Relaxed point defects in SbAs4Ga5 (I-4)

Each is one defect in a periodic cell, named by the atoms that it adds and removes. Nearby atoms may have rearranged, and its site needn't be the most stable one. Unless it was free, the lattice is the bulk crystal's, which may come from another functional.

One interstitial As atom (As21Ga25Sb5, charge -3), relaxed in r2SCAN+rVV10:
51
Lattice="0 9.0684 5.7385 -9.0684 0 5.7385 4.5342 -4.5342 8.6077" pbc="T T T"
As -1.008 2.576 2.882
Ga -0.181 4.732 3.767
Ga -1.792 0.832 4.352
As -1.749 5.421 5.621
As -3.548 1.692 5.834
Sb 0.141 -0.059 5.867
Ga -2.556 3.571 7.062
Ga -4.532 -0.118 7.236
Ga -0.955 7.128 7.217
Ga -1.007 -1.925 7.273
Ga -8.152 1.824 7.297
Ga 1.099 1.626 7.646
As 0.781 -2.992 8.545
As 0.953 6.333 8.525
As -6.288 0.897 8.621
As -0.833 2.809 8.639
Sb -4.511 4.502 8.56
As -2.722 8.106 8.646
As -2.638 -0.719 8.711
As 2.746 0.512 9.156
Ga -7.104 -0.982 9.935
Ga -7.147 8.089 9.894
Ga 1.717 -1.398 10.018
Ga 0.054 4.618 10.007
Ga -1.916 1.169 10.069
Ga -3.606 6.371 10.13
Ga -5.636 2.73 10.161
Ga -3.282 -2.396 10.381
As -7.746 3.681 10.961
As 1.83 3.684 11.416
As -5.369 -1.723 11.526
Sb -0.026 -0.046 11.475
As -1.772 5.422 11.452
As -5.488 7.182 11.474
As -1.606 -3.6 11.624
As -3.76 1.85 11.597
Ga -6.692 5.243 12.547
Ga 2.66 5.495 12.794
Ga 0.982 1.89 12.92
Ga -2.722 3.698 12.922
Ga -4.712 0.033 13.123
Ga -0.848 -1.865 13.155
As -6.071 3.011 13.268
As -0.912 2.68 14.271
Sb -4.291 5.246 14.326
As -2.785 -0.971 14.384
Ga -1.901 0.918 15.648
Ga -5.424 3.193 15.57
Ga -0.018 4.373 15.81
As -3.706 2.036 16.895
Sb -4.525 4.499 20.048

One interstitial As atom (As21Ga25Sb5, charge +2, atomic moments summing to 0.6 μB), relaxed in r2SCAN+rVV10:
51
Lattice="0 9.0684 5.7385 -9.0684 0 5.7385 4.5342 -4.5342 8.6077" pbc="T T T"
As -0.776 2.707 2.953
Ga -1.923 0.951 4.244
Ga 0.008 4.6 4.301
Sb 0.019 -0.008 5.731
As -3.639 1.84 5.733
As -1.771 5.489 5.724
Ga -2.714 3.686 7.039
Ga -0.902 -2.065 7.231
Ga -4.502 0.05 7.172
Ga 0.91 2.091 7.181
Ga -8.057 1.862 7.254
Ga -0.944 7.199 7.265
As 0.99 -2.912 8.616
As -2.692 -0.911 8.613
As -6.272 0.918 8.637
As 2.681 0.937 8.615
As -0.986 2.905 8.589
Sb -4.563 4.569 8.618
As 0.911 6.358 8.596
As -2.722 8.149 8.647
As 0.033 0.022 8.737
Ga -7.13 -0.947 9.942
Ga -7.153 8.103 9.948
Ga -2.014 1.109 10.039
Ga 0.013 4.605 10.03
Ga 2.007 -1.133 10.059
Ga -5.489 2.673 10.132
Ga -3.591 6.435 10.148
Ga -3.55 -2.658 10.157
As 1.771 3.656 11.449
As -7.248 3.759 11.443
As -1.761 -3.665 11.465
As -5.426 -1.802 11.462
As -1.813 5.373 11.452
As -5.406 7.336 11.483
Sb -9.021 9.053 11.479
Sb 0.001 -0.002 11.562
As -3.731 1.801 11.583
Ga 2.725 5.433 12.792
Ga -6.397 5.567 12.834
Ga -4.59 -0.066 12.932
Ga -2.638 3.574 12.87
Ga -1.014 -1.956 13.011
Ga 0.986 1.967 13.002
As -0.899 2.716 14.347
Sb -4.534 4.561 14.339
As -2.775 -0.904 14.358
Ga -1.916 0.942 15.686
Ga 0.022 4.447 15.818
Ga -5.496 2.68 15.884
As -3.638 1.802 17.189

One interstitial As atom (As21Ga25Sb5, charge -2, atomic moments summing to 0.6 μB), loosely relaxed in r2SCAN+rVV10:
51
Lattice="0 9.0684 5.7385 -9.0684 0 5.7385 4.5342 -4.5342 8.6077" pbc="T T T"
As -0.997 2.636 2.861
Ga -0.117 4.698 3.891
Ga -1.802 0.866 4.311
As -1.763 5.42 5.644
Sb 0.101 -0.076 5.845
As -3.564 1.719 5.787
Ga -2.592 3.577 7.059
Ga -4.55 -0.068 7.191
Ga -0.952 7.128 7.218
Ga -1.022 -1.947 7.265
Ga -8.16 1.834 7.281
Ga 1.009 1.649 7.601
As 0.78 -2.968 8.542
As 0.956 6.342 8.547
As -6.306 0.91 8.607
As -0.872 2.824 8.645
Sb -4.534 4.517 8.561
As -2.717 8.122 8.63
As -2.665 -0.716 8.656
As 2.852 0.516 9.126
Ga -7.123 -0.957 9.934
Ga -7.162 8.113 9.897
Ga 1.679 -1.336 9.997
Ga -1.933 1.151 10.047
Ga 0.054 4.617 10.008
Ga -5.619 2.718 10.148
Ga -3.607 6.392 10.108
Ga -3.354 -2.347 10.327
As -7.65 3.686 11.124
As 1.811 3.686 11.438
As -1.784 5.423 11.428
As -5.478 7.225 11.449
As -1.669 -3.601 11.548
As -5.409 -1.735 11.515
Sb -0.045 -0.027 11.477
As -3.76 1.831 11.575
Ga -6.537 5.303 12.684
Ga 2.648 5.493 12.807
Ga 0.985 1.884 12.924
Ga -2.674 3.647 12.863
Ga -0.869 -1.883 13.096
Ga -4.651 -0.01 13.082
As -6.036 2.865 13.404
As -0.899 2.678 14.282
Sb -4.273 5.119 14.32
As -2.763 -0.987 14.364
Ga -1.907 0.908 15.633
Ga -5.403 3.162 15.698
Ga -0.021 4.39 15.798
As -3.675 1.98 16.963
Sb -4.536 4.503 20.052

One interstitial Sb atom (As20Ga25Sb6, charge +1), relaxed in r2SCAN+rVV10:
51
Lattice="0 9.0684 5.7385 -9.0684 0 5.7385 4.5342 -4.5342 8.6077" pbc="T T T"
As -1.094 2.715 2.861
Ga -1.966 0.911 4.249
Ga 1.895 -0.958 4.304
Ga -0.051 4.789 4.274
Sb -0.018 9.014 5.735
Sb -0.004 0.052 5.763
As -3.616 1.837 5.781
As -1.804 5.485 5.797
Ga -8.108 1.885 7.102
Ga -2.599 3.599 7.109
Ga -0.916 -1.888 7.249
Ga -4.382 0.013 7.158
Ga -0.954 7.185 7.333
Ga 0.888 1.805 7.465
As 0.897 -2.789 8.598
As -2.69 -0.921 8.645
As -6.23 0.753 8.58
Sb -4.505 4.546 8.607
As -2.784 8.135 8.643
As 2.771 0.881 8.688
As -0.953 2.746 8.706
As 0.872 6.343 8.714
As -7.835 2.657 9.505
Ga 1.772 -0.938 9.912
Ga -1.886 0.92 10.009
Ga -7.145 8.191 9.958
Ga -5.277 2.583 10.106
Ga -0.01 4.512 10.099
Ga -3.54 -2.614 10.187
Ga -3.563 6.393 10.157
As -1.735 -3.575 11.514
As -5.419 -1.789 11.516
Sb 0.011 0.03 11.532
As 1.774 3.642 11.523
As -1.78 5.435 11.517
As -5.37 7.397 11.454
As -3.559 1.736 11.555
Sb -7.189 3.755 11.809
Ga 2.65 5.491 12.839
Ga -4.562 -0.01 12.942
Ga -2.631 3.595 12.864
Ga -0.927 -1.863 13.036
Ga -6.287 5.847 13.038
Ga 0.935 1.933 13.052
As -2.741 -0.863 14.331
As -0.923 2.758 14.396
Sb -4.494 4.575 14.408
Ga -1.9 0.939 15.733
Ga -0.004 4.53 15.805
Ga -5.524 2.688 15.882
As -3.607 1.916 17.177

One interstitial Sb atom (As20Ga25Sb6, charge +3), relaxed in r2SCAN+rVV10:
51
Lattice="0 9.0684 5.7385 -9.0684 0 5.7385 4.5342 -4.5342 8.6077" pbc="T T T"
As -0.734 2.676 2.983
Ga -1.961 0.933 4.203
Ga 0.003 4.612 4.288
Sb 0.011 -0.036 5.623
As -3.64 1.802 5.722
As -1.759 5.452 5.743
Ga -2.674 3.604 7.026
Ga -1.018 -2.142 7.075
Ga -4.522 0.027 7.142
Ga 1.024 2.098 7.05
Ga -8.053 1.847 7.236
Ga -0.948 7.18 7.261
As 0.938 -2.784 8.626
As -2.762 -0.961 8.594
Sb -0.005 -0.012 8.625
As -6.282 0.877 8.607
As 2.739 0.964 8.628
As -0.943 2.747 8.583
Sb -4.539 4.533 8.565
As 0.897 6.293 8.579
As -2.75 8.15 8.596
Ga -7.122 -1.007 9.895
Ga 0.058 4.502 10.016
Ga -7.189 8.109 9.95
Ga -5.492 2.649 10.069
Ga -3.64 6.434 10.083
Ga -3.574 -2.683 10.176
Ga 2.09 -1.033 10.166
Ga -2.111 1.01 10.155
As -1.86 5.277 11.332
As -7.206 3.802 11.373
As -1.787 -3.649 11.494
As -5.439 -1.791 11.462
As 1.785 3.648 11.503
As -5.426 7.332 11.459
Sb -9.06 9.056 11.48
Sb -0.005 0.004 11.63
As -3.802 1.812 11.613
Ga 2.688 5.489 12.807
Ga -6.385 5.568 12.823
Ga -4.585 -0.081 12.947
Ga -2.658 3.568 12.871
Ga -1.02 -1.957 13.04
Ga 0.985 1.963 13.057
Sb -4.542 4.567 14.339
As -2.774 -0.899 14.369
As -0.907 2.759 14.351
Ga -1.901 0.957 15.675
Ga -0.025 4.514 15.82
Ga -5.474 2.713 15.907
As -3.623 1.801 17.183

One interstitial Sb atom (As20Ga25Sb6, charge -1), relaxed in r2SCAN+rVV10:
51
Lattice="0 9.0684 5.7385 -9.0684 0 5.7385 4.5342 -4.5342 8.6077" pbc="T T T"
As -0.968 2.73 2.889
Ga 1.867 -0.905 4.2
Ga -1.948 0.936 4.223
Ga -0.073 4.434 4.389
Sb -0.015 0.045 5.735
As -3.672 1.744 5.775
As -1.763 5.282 5.924
Ga -0.996 -1.829 7.246
Ga -4.582 -0.006 7.213
Ga -2.654 3.449 7.223
Ga -1.045 7.251 7.2
Ga -8.213 1.832 7.26
Ga 0.959 1.895 7.301
As 0.851 6.467 8.481
As 0.862 -2.645 8.624
As -2.779 -0.891 8.635
As 2.755 0.87 8.618
As -6.358 0.954 8.621
As -2.828 8.204 8.574
As -0.882 2.687 8.689
Sb -4.531 4.507 8.698
Ga -0.038 4.658 9.869
Ga -7.283 8.083 9.937
Ga 1.833 -0.904 10.014
Ga -1.903 0.915 10.029
Ga -3.64 -2.667 10.095
Ga -3.699 6.545 10.139
Ga -5.498 2.635 10.202
As 2.446 4.405 10.49
As -1.833 5.6 11.357
As -1.864 -3.703 11.458
As -5.424 -1.663 11.456
As -3.597 1.818 11.52
As -7.295 3.635 11.542
As -5.546 7.347 11.481
Sb -0.09 -0.149 11.573
Sb 0.659 3.668 12.326
Ga -2.333 3.591 12.671
Ga 2.571 5.595 12.746
Ga -4.516 0.042 12.909
Ga -6.403 5.504 12.852
Ga -1.043 -2.048 13.034
Ga 0.781 1.411 13.399
Sb -4.322 4.52 14.144
Sb 4.399 4.556 14.251
As -2.818 -0.984 14.369
As -1.072 2.585 14.594
Ga -5.247 2.561 15.704
Ga -0.056 4.54 15.725
Ga -2.001 0.749 15.859
As -3.698 1.658 17.319

One interstitial Sb atom (As20Ga25Sb6, charge -3), loosely relaxed in r2SCAN+rVV10:
51
Lattice="0 9.0684 5.7385 -9.0684 0 5.7385 4.5342 -4.5342 8.6077" pbc="T T T"
As -0.887 2.681 2.959
Ga -1.595 0.79 4.312
Ga -0.02 4.514 4.309
As -1.823 5.513 5.639
Sb 0.298 -0.028 5.834
As -3.353 1.527 5.821
Ga -3.666 3.949 6.144
Ga 2.758 -3.34 7.055
Ga -4.449 -0.094 7.234
Ga -0.926 7.167 7.219
Ga -0.857 -1.883 7.251
Ga -8.112 1.903 7.303
Ga 0.957 2.114 7.322
As -1.083 3.129 8.191
Sb -4.584 4.591 8.515
As 0.998 6.392 8.518
As 0.937 -2.809 8.615
As -6.229 0.938 8.572
As -2.673 8.164 8.589
As -2.596 -0.864 8.653
As 2.619 1 8.708
Ga -1.678 1.264 9.643
Ga -7.002 -0.956 9.916
Ga 0.015 4.567 9.855
Ga -7.197 8.073 10.029
Ga -5.347 2.665 10.104
Ga -3.524 6.422 10.058
Ga -3.422 -2.616 10.152
Sb 0.626 0.749 10.697
Ga 1.322 -1.738 10.777
As -1.754 -3.972 11.317
As -3.398 1.822 11.341
As -7.21 3.662 11.39
As 1.867 3.979 11.38
As -1.687 5.507 11.405
As -5.373 7.272 11.447
As -5.228 -1.623 11.462
Ga -0.162 -2.637 12.456
Ga -2.552 3.643 12.721
Ga 1.11 2.174 12.822
Ga -6.349 5.474 12.766
Sb -1.17 -0.345 12.941
Ga -4.708 0.389 12.853
As -0.89 2.622 14.211
Sb -4.525 -4.473 14.348
Sb -4.41 4.615 14.289
As -3.188 -0.653 14.588
Ga 0.055 4.335 15.598
Ga -2.08 1.085 15.847
Ga -5.508 2.782 15.801
As -3.796 1.874 17.324

One interstitial Sb atom (As20Ga25Sb6, charge +2, atomic moments summing to 0.6 μB), relaxed in r2SCAN+rVV10:
51
Lattice="0 9.0684 5.7385 -9.0684 0 5.7385 4.5342 -4.5342 8.6077" pbc="T T T"
As -0.749 2.682 2.973
Ga -1.933 0.932 4.224
Ga 0.011 4.602 4.293
Sb 0.008 -0.047 5.668
As -3.623 1.824 5.736
As -1.772 5.499 5.702
Ga -2.702 3.694 7.014
Ga -0.947 -2.191 7.148
Ga 0.947 2.064 7.131
Ga -4.514 0.044 7.155
Ga -0.941 7.197 7.246
Ga -8.057 1.852 7.25
As 0.995 -2.922 8.61
As -2.763 -0.975 8.601
As -6.273 0.912 8.621
As 2.708 0.913 8.625
As -0.974 2.909 8.551
Sb -4.564 4.561 8.585
As 0.922 6.36 8.565
As -2.73 8.144 8.617
Sb -0.109 -0.065 8.71
Ga -7.117 -0.961 9.914
Ga -7.157 8.095 9.939
Ga 0.038 4.596 9.981
Ga 2.041 -1.119 10.116
Ga -2.078 1.159 10.081
Ga -5.504 2.679 10.099
Ga -3.612 6.436 10.106
Ga -3.566 -2.692 10.186
As 1.771 3.647 11.426
As -7.24 3.77 11.424
As -1.848 5.293 11.365
As -1.757 -3.665 11.477
As -5.437 -1.809 11.465
As -5.406 7.332 11.465
Sb -9.019 9.052 11.469
Sb -0.006 -0.012 11.631
As -3.792 1.805 11.601
Ga 2.722 5.415 12.781
Ga -6.384 5.565 12.817
Ga -4.594 -0.085 12.945
Ga -2.661 3.564 12.87
Ga -1.011 -1.972 13.041
Ga 0.974 1.99 13.004
As -0.916 2.727 14.343
Sb -4.543 4.559 14.344
As -2.778 -0.917 14.36
Ga -1.922 0.938 15.673
Ga 0.007 4.451 15.81
Ga -5.49 2.666 15.863
As -3.636 1.799 17.179

One interstitial Sb atom (As20Ga25Sb6, charge -2, atomic moments summing to 0.5 μB), loosely relaxed in r2SCAN+rVV10:
51
Lattice="0 9.0684 5.7385 -9.0684 0 5.7385 4.5342 -4.5342 8.6077" pbc="T T T"
As -0.867 2.686 2.935
Ga -1.575 0.784 4.289
Ga -0.013 4.53 4.274
As -1.817 5.502 5.62
As -3.326 1.496 5.822
Sb 0.286 -0.019 5.852
Ga -3.61 3.909 6.183
Ga 2.745 -3.359 7.062
Ga -4.457 -0.102 7.233
Ga -0.929 7.159 7.209
Ga -0.869 -1.873 7.266
Ga -8.106 1.875 7.283
Ga 0.904 2.155 7.293
As -1.123 3.138 8.239
Sb -4.568 4.594 8.522
As 0.99 6.402 8.528
As 0.931 -2.823 8.603
As -6.233 0.941 8.57
As -2.669 8.157 8.579
As -2.611 -0.847 8.666
As 2.596 1.12 8.702
Ga -1.769 1.272 9.684
Ga -7.021 -0.938 9.925
Ga 0.003 4.588 9.87
Ga -7.189 8.073 10.017
Ga -5.398 2.688 10.096
Ga -3.521 6.433 10.065
Ga -3.407 -2.577 10.187
Sb 0.586 0.672 10.66
Ga 1.351 -1.791 10.76
As -1.743 -3.983 11.297
As -3.499 1.852 11.4
As -7.233 3.698 11.389
As 1.861 3.976 11.374
As -1.694 5.521 11.417
As -5.379 7.275 11.442
As -5.26 -1.63 11.477
Ga -0.117 -2.707 12.449
Ga -2.569 3.669 12.739
Ga 1.136 2.146 12.778
Ga -6.356 5.496 12.775
Ga -4.693 0.291 12.939
Sb -1.105 -0.422 12.958
As -0.863 2.621 14.16
Sb -4.525 -4.488 14.332
Sb -4.407 4.673 14.306
As -3.111 -0.665 14.58
Ga 0.065 4.315 15.576
Ga -2.026 1.11 15.826
Ga -5.471 2.847 15.809
As -3.77 1.878 17.287

One interstitial Ga atom (As20Ga26Sb5, charge +3), loosely relaxed in r2SCAN+rVV10:
51
Lattice="0 9.0684 5.7385 -9.0684 0 5.7385 4.5342 -4.5342 8.6077" pbc="T T T"
As -0.9 2.743 2.868
Ga -1.92 0.959 4.192
Ga -0.03 4.514 4.32
Sb -0.035 -0.058 5.686
As -3.628 1.812 5.706
As -1.788 5.457 5.724
Ga -2.684 3.606 7.044
Ga -4.505 0.068 7.174
Ga -0.95 7.168 7.236
Ga -0.95 -1.881 7.338
Ga 0.886 1.807 7.264
Ga -8.123 1.895 7.275
As 0.908 -2.771 8.61
As -2.785 -0.92 8.603
As -6.323 0.887 8.59
As 2.775 0.861 8.643
As -1.006 2.738 8.607
Ga 1.908 3.737 8.643
Sb -4.544 4.512 8.617
As 0.929 6.303 8.571
As -2.734 8.142 8.585
Ga -7.185 8.168 9.925
Ga -7.125 -0.955 9.973
Ga 1.884 -0.981 9.987
Ga -1.927 0.912 9.971
Ga -5.492 2.6 10.138
Ga -0.169 4.532 10.127
Ga -3.581 6.435 10.094
Ga -3.583 -2.592 10.187
As -1.774 -3.623 11.441
As -5.374 7.437 11.383
As -5.438 -1.781 11.503
Sb -0.019 -0.02 11.464
As -3.649 1.755 11.471
As 1.783 3.618 11.483
As -7.261 3.665 11.469
As -1.854 5.49 11.552
Ga -6.326 5.666 12.658
Ga -2.634 3.517 12.814
Ga 2.642 5.506 12.844
Ga -4.506 -0.008 12.935
Ga -0.967 -1.9 12.994
Ga 0.93 1.865 12.993
As -0.9 2.747 14.341
Sb -4.499 4.568 14.333
As -2.747 -0.935 14.354
Ga -1.851 0.92 15.656
Ga 0.011 4.522 15.778
Ga -5.375 2.532 16.001
As -3.507 1.721 17.263
Sb -4.528 4.535 20.075

One interstitial Ga atom (As20Ga26Sb5, charge +1), relaxed in r2SCAN+rVV10:
51
Lattice="0 9.0684 5.7385 -9.0684 0 5.7385 4.5342 -4.5342 8.6077" pbc="T T T"
As -0.805 2.728 2.929
Ga -1.908 0.948 4.207
Ga 0.011 4.589 4.303
Sb 0.014 -0.011 5.677
As -3.611 1.794 5.741
Sb -9.051 0.003 5.751
As -1.759 5.456 5.751
Ga 1.006 2.019 7.15
Ga -2.643 3.604 7.065
Ga -0.974 -2.016 7.178
Ga -4.512 0.021 7.175
Ga -8.074 1.879 7.264
Ga -0.939 7.185 7.271
As 0.931 -2.778 8.631
As -2.752 -0.919 8.623
Ga 0.005 0.021 8.628
As -6.284 0.907 8.616
As 2.755 0.938 8.638
As -0.914 2.771 8.601
Sb -4.53 4.544 8.588
As 0.914 6.317 8.602
As -2.747 8.164 8.61
Ga -7.139 -0.962 9.929
Ga 0.028 4.53 10.035
Ga -7.173 8.127 9.955
Ga 1.985 -0.99 10.081
Ga -2 0.997 10.076
Ga -5.488 2.666 10.108
Ga -3.602 6.436 10.112
Ga -3.579 -2.642 10.168
As -7.234 3.749 11.434
As -1.82 5.357 11.421
As -1.775 -3.622 11.499
As -5.441 -1.779 11.49
As 1.785 3.643 11.501
As -5.418 7.331 11.469
Sb -0.003 0.011 11.586
As -3.727 1.802 11.552
Ga 2.664 5.484 12.83
Ga -6.388 5.552 12.828
Ga -4.557 -0.03 12.947
Ga -2.661 3.575 12.856
Ga -0.97 -1.919 13.047
Ga 0.969 1.934 13.047
As -2.757 -0.898 14.373
As -0.911 2.764 14.357
Sb -4.531 4.567 14.362
Ga -1.898 0.962 15.69
Ga -0.01 4.527 15.807
Ga -5.476 2.684 15.889
As -3.623 1.806 17.206

One interstitial Ga atom (As20Ga26Sb5, charge +2, atomic moments summing to 0.6 μB), relaxed in r2SCAN+rVV10:
51
Lattice="0 9.0684 5.7385 -9.0684 0 5.7385 4.5342 -4.5342 8.6077" pbc="T T T"
As -0.895 2.742 2.87
Ga -1.915 0.955 4.189
Ga -0.022 4.516 4.314
Sb -0.038 -0.075 5.686
As -3.62 1.805 5.714
As -1.784 5.445 5.732
Ga -2.669 3.598 7.058
Ga -4.51 0.061 7.176
Ga 0.89 1.788 7.234
Ga -0.96 7.177 7.23
Ga -0.956 -1.895 7.322
Ga -8.118 1.893 7.264
As 0.911 -2.765 8.609
As -2.774 -0.905 8.608
As -6.32 0.897 8.598
As 2.771 0.86 8.637
As -0.975 2.738 8.61
Ga 1.886 3.729 8.648
Sb -4.533 4.52 8.618
As 0.911 6.323 8.583
As -2.745 8.157 8.586
Ga -7.186 8.161 9.925
Ga -7.134 -0.952 9.957
Ga 1.886 -0.98 9.985
Ga -1.918 0.922 9.969
Ga -5.484 2.614 10.128
Ga -0.156 4.554 10.133
Ga -3.585 6.441 10.094
Ga -3.573 -2.59 10.179
As -5.386 7.421 11.398
As -1.77 -3.621 11.456
As -5.44 -1.778 11.494
Sb -0.014 -0.012 11.473
As -3.648 1.752 11.475
As -7.273 3.638 11.466
As 1.777 3.625 11.501
As -1.87 5.472 11.555
Ga -6.344 5.638 12.673
Ga -2.644 3.516 12.813
Ga 2.644 5.502 12.834
Ga -4.514 -0.017 12.929
Ga -0.957 -1.898 12.998
Ga 0.935 1.863 13.001
Sb -4.529 -4.531 14.338
As -0.902 2.749 14.34
Sb -4.49 4.572 14.346
As -2.743 -0.924 14.353
Ga -1.85 0.922 15.658
Ga 0.002 4.526 15.769
Ga -5.378 2.552 15.984
As -3.515 1.725 17.258

Sb in place of one Ga atom (As40Ga49Sb11, charge +2), loosely relaxed in r2SCAN+rVV10:
100
Lattice="9.0684 -9.0684 5.7385 13.6026 4.5342 2.8692 0 9.0684 11.4769" pbc="T T T"
As 6.325 -0.909 2.877
As 8.158 2.748 2.858
As 2.878 0.838 2.962
Ga 10.95 -0.956 4.213
Ga 7.178 0.954 4.208
Ga 9.048 4.523 4.3
Ga 5.469 -2.643 4.378
Ga 3.611 2.703 4.44
Ga 12.617 2.581 4.45
As 10.91 -5.344 5.635
As 7.28 -3.61 5.736
As 12.699 -1.774 5.723
Sb 9.065 -0.001 5.735
As 5.447 1.77 5.741
As 14.512 1.754 5.728
As 10.822 3.616 5.742
As 7.286 5.434 5.743
As 1.772 3.626 5.758
Ga 15.505 -5.486 7.069
Ga 11.737 -3.533 7.122
Ga 15.459 3.519 7.122
Ga 6.425 3.583 7.083
Ga 11.679 5.425 7.119
Ga 2.657 5.491 7.081
Ga 17.166 -1.893 7.248
Ga 4.531 -0.002 7.178
Ga 13.596 -0.01 7.185
Sb 10.01 -7.202 7.253
Ga 8.107 -1.877 7.265
Ga 10.007 1.88 7.278
Sb 13.621 -4.53 8.602
As 19.015 -2.766 8.595
As 9.965 -2.74 8.599
As 6.308 -0.908 8.612
As 15.379 -0.913 8.611
As 11.821 0.908 8.608
As 17.238 2.747 8.612
As 8.155 2.751 8.604
Sb 4.53 4.523 8.608
Sb 13.6 4.53 8.623
As 0.9 6.297 8.598
As 9.961 6.311 8.611
Ga 19.959 -0.924 9.882
Ga 7.172 0.95 9.944
Ga 16.239 0.941 9.946
Ga 1.96 8.086 9.897
Ga 10.958 8.11 9.948
Ga 10.961 -0.939 9.954
Ga 9.064 4.52 10.042
Ga 9.093 -4.475 10.084
Ga 14.561 -2.635 10.145
Ga 3.58 2.635 10.133
Ga 12.647 2.627 10.141
Ga 5.499 6.412 10.12
Ga 14.553 6.421 10.149
As 12.693 -1.782 11.464
As 21.628 -1.713 11.545
Sb 9.058 -0.006 11.47
Sb 18.127 -0.001 11.493
As 5.436 1.772 11.463
As 14.512 1.776 11.469
As 10.846 3.623 11.476
As 7.29 5.434 11.476
As 16.357 5.437 11.48
As 3.635 7.264 11.464
As 12.691 7.287 11.469
Sb 9.073 9.068 11.475
Ga 6.407 3.583 12.794
Ga 15.498 3.576 12.809
Ga 11.709 5.477 12.804
Ga 13.616 -0.012 12.894
Ga 4.596 9.029 12.852
Ga 13.603 9.053 12.913
Ga 8.119 -1.887 13.003
Ga 17.179 -1.905 13.003
Ga 10.017 1.886 12.982
Ga 19.087 1.898 13.003
Ga 8.118 7.171 12.986
Ga 10.014 10.959 13.003
Sb 13.526 13.462 14.23
As 15.379 -0.913 14.344
As 11.824 0.9 14.321
As 8.158 2.757 14.31
As 17.229 2.753 14.337
Sb 13.605 4.542 14.334
As 9.979 6.316 14.328
As 15.379 8.153 14.346
As 11.817 9.964 14.342
As 20.879 0.91 14.361
Ga 16.265 0.937 15.667
Ga 9.001 4.559 15.728
Ga 16.246 10.001 15.678
Ga 12.719 2.599 15.818
Ga 18.13 4.536 15.767
Ga 14.556 6.423 15.871
As 14.534 1.772 17.201
As 19.908 3.621 17.213
As 16.355 5.435 17.21
Sb 18.133 9.06 17.209
Ga 20.711 5.533 18.501

Ga in place of one Sb atom (As40Ga51Sb9, charge -2), relaxed in r2SCAN+rVV10:
100
Lattice="9.0684 -9.0684 5.7385 13.6026 4.5342 2.8692 0 9.0684 11.4769" pbc="T T T"
Ga 0.004 0 0.002
Ga 4.512 -0.016 1.439
As 6.316 -0.91 2.87
As 2.733 0.921 2.852
As 8.172 2.755 2.866
Ga 10.97 -0.943 4.19
Ga 7.186 0.948 4.207
Ga 12.738 2.808 4.268
Ga 9.095 4.543 4.308
Ga 5.495 -2.65 4.396
Ga 3.581 2.619 4.382
As 7.296 -3.644 5.743
As 12.7 -1.77 5.733
Sb 9.076 -0.003 5.738
As 5.449 1.781 5.735
As 14.482 1.793 5.717
As 1.783 3.622 5.733
As 10.873 3.612 5.726
As 7.294 5.434 5.745
As 10.836 -5.457 5.766
Ga 15.503 3.581 7.047
Ga 9.938 -7.336 7.132
Ga 15.495 -5.492 7.081
Ga 11.711 -3.59 7.061
Ga 6.426 3.585 7.091
Ga 2.619 5.484 7.086
Ga 11.707 5.489 7.05
Ga 4.539 -0.004 7.168
Ga 13.614 0.021 7.161
Ga 8.121 -1.9 7.26
Ga 17.201 -1.899 7.285
Ga 10.026 1.91 7.253
Sb 13.6 -4.538 8.609
As 9.977 -2.766 8.605
As 19.065 -2.775 8.58
As 6.316 -0.911 8.617
As 15.376 -0.907 8.614
As 11.821 0.906 8.609
As 8.165 2.75 8.611
As 17.231 2.754 8.595
Sb 4.527 4.54 8.611
Sb 13.606 4.531 8.59
As 0.92 6.335 8.619
As 9.977 6.308 8.598
Ga 10.953 -0.951 9.949
Ga 20.034 -0.983 9.95
Ga 16.252 0.95 9.949
Ga 10.956 8.118 9.946
Ga 9.055 -4.557 10.032
Ga 7.182 0.947 9.961
Ga 9.074 4.534 10.048
Ga 14.556 -2.645 10.139
Ga 3.581 2.647 10.14
Ga 12.655 2.648 10.126
Ga 14.548 6.422 10.125
Ga 1.725 8.197 10.075
Ga 5.474 6.434 10.152
As 3.607 7.304 11.447
As 12.693 -1.782 11.476
As 21.793 -1.794 11.451
Sb 9.07 -0.005 11.494
Sb 18.145 -0.005 11.475
As 5.438 1.776 11.478
As 14.509 1.777 11.466
As 10.853 3.622 11.485
As 7.29 5.438 11.479
As 16.359 5.443 11.477
As 12.698 7.295 11.471
Sb 9.069 9.079 11.481
Ga 6.445 3.577 12.832
Ga 15.488 3.585 12.816
Ga 11.714 5.488 12.816
Ga 13.583 0.01 12.922
Ga 13.589 9.094 12.908
Ga 17.183 -1.891 13.008
Ga 10.027 1.896 13.031
Ga 19.087 1.884 13.012
Ga 8.125 7.175 12.999
Ga 10.051 10.967 13.005
As 17.225 2.758 14.341
As 9.974 6.304 14.344
As 15.373 -0.905 14.352
As 11.81 0.878 14.371
As 20.898 0.91 14.358
As 8.15 2.726 14.356
Sb 13.6 4.534 14.353
As 15.379 8.179 14.351
As 11.838 9.996 14.377
Ga 16.239 0.953 15.691
Ga 16.246 10.049 15.696
Ga 9.081 4.505 15.772
Ga 18.152 4.523 15.8
Ga 12.625 2.638 15.869
Ga 21.714 2.635 15.906
Ga 14.56 6.434 15.87
As 14.496 1.775 17.213
As 19.929 3.657 17.244
As 16.358 5.441 17.224
Sb 18.134 9.062 17.214
Ga 20.95 5.406 18.686
